Relaxed structures: P63mc CdSe(10-10) on I41/a BaWO4(101)

4 cells of CdSe(10-10) on 3 of BaWO4(101), with [2-42-3] along [1-3-1]; the film is strained by −2.4% and −2.8% in the plane and +2.9% along its normal. The learned potential PET-MAD placed the film on the substrate, for up to three pairs of terminations. DFT then relaxed up to 6 Å on each side of the interface, with the rest of the substrate held and the rest of the film rigid, and the same atoms of each slab alone.

The strained slab of P63mc CdSe(10-10) alone (48 Cd and 48 Se atoms), relaxed in r2SCAN+rVV10:
96
Lattice="8.4136 6.8779 0 -8.4136 6.8779 0 0 0 34.56" pbc="T T F"
Se -4.558 5.561 6.721
Se -0.352 5.562 6.722
Se 3.855 5.562 6.723
Se -0.35 12.439 6.722
Cd -0.353 3.23 7.648
Cd 3.855 3.23 7.649
Cd -0.352 10.107 7.648
Cd 3.854 10.107 7.647
Cd -6.661 6.134 8.166
Cd -2.454 6.135 8.167
Cd 1.752 6.135 8.167
Cd 5.96 6.135 8.167
Se 1.751 1.932 8.406
Se -2.456 8.811 8.407
Se 1.751 8.811 8.407
Se 5.957 8.811 8.406
Se 1.748 12.267 10.75
Se -2.459 5.389 10.75
Se 1.748 5.388 10.75
Se 5.954 5.389 10.75
Cd -2.457 2.771 10.914
Cd 1.75 2.77 10.914
Cd -2.457 9.648 10.914
Cd 1.75 9.649 10.914
Cd -4.562 6.139 12.145
Cd -0.355 6.139 12.145
Cd 3.851 6.139 12.145
Cd -0.355 13.017 12.145
Se -0.355 1.888 12.188
Se -4.561 8.766 12.188
Se -0.355 8.766 12.188
Se 3.852 8.766 12.188
Cd -0.354 2.7 14.699
Se -4.562 5.327 14.655
Se -0.356 5.327 14.655
Se 3.851 5.327 14.655
Cd -4.561 9.578 14.699
Cd -0.354 9.578 14.699
Cd 3.852 9.578 14.699
Se -0.356 12.205 14.655
Se 1.749 1.888 16.046
Cd -6.666 6.139 16.002
Cd -2.459 6.139 16.002
Cd 1.748 6.139 16.002
Cd 5.955 6.139 16.002
Se -2.458 8.766 16.046
Se 1.749 8.766 16.046
Se 5.955 8.766 16.046
Se -2.459 5.327 18.513
Se 1.748 5.327 18.513
Se 5.955 5.327 18.513
Se 1.748 12.205 18.513
Cd -2.458 2.7 18.557
Cd 1.749 2.7 18.557
Cd -2.458 9.578 18.557
Cd 1.749 9.578 18.557
Se -0.355 1.888 19.904
Cd -4.562 6.139 19.86
Cd -0.355 6.139 19.86
Cd 3.851 6.139 19.86
Se -4.561 8.766 19.904
Se -0.355 8.766 19.904
Se 3.852 8.766 19.904
Cd -0.355 13.017 19.86
Cd -0.354 2.7 22.415
Se -4.562 5.327 22.371
Se -0.356 5.327 22.371
Se 3.851 5.327 22.371
Cd -4.561 9.578 22.415
Cd -0.354 9.578 22.415
Cd 3.852 9.578 22.415
Se -0.356 12.205 22.371
Cd -6.664 6.205 23.648
Cd -2.457 6.205 23.648
Cd 1.749 6.205 23.648
Cd 5.956 6.205 23.648
Se 1.748 1.946 23.808
Se -2.459 8.824 23.808
Se 1.748 8.824 23.808
Se 5.955 8.824 23.808
Se -2.458 5.364 26.156
Se 1.749 5.364 26.156
Se 5.955 5.364 26.156
Se 1.749 12.242 26.156
Cd -2.458 2.688 26.392
Cd 1.748 2.688 26.392
Cd -2.459 9.566 26.392
Cd 1.748 9.566 26.392
Cd -4.56 6.657 26.916
Cd -0.354 6.657 26.916
Cd 3.853 6.657 26.916
Cd 8.06 6.657 26.916
Se -0.356 2.114 27.838
Se -4.563 8.991 27.838
Se -0.356 8.991 27.838
Se 3.851 8.991 27.838
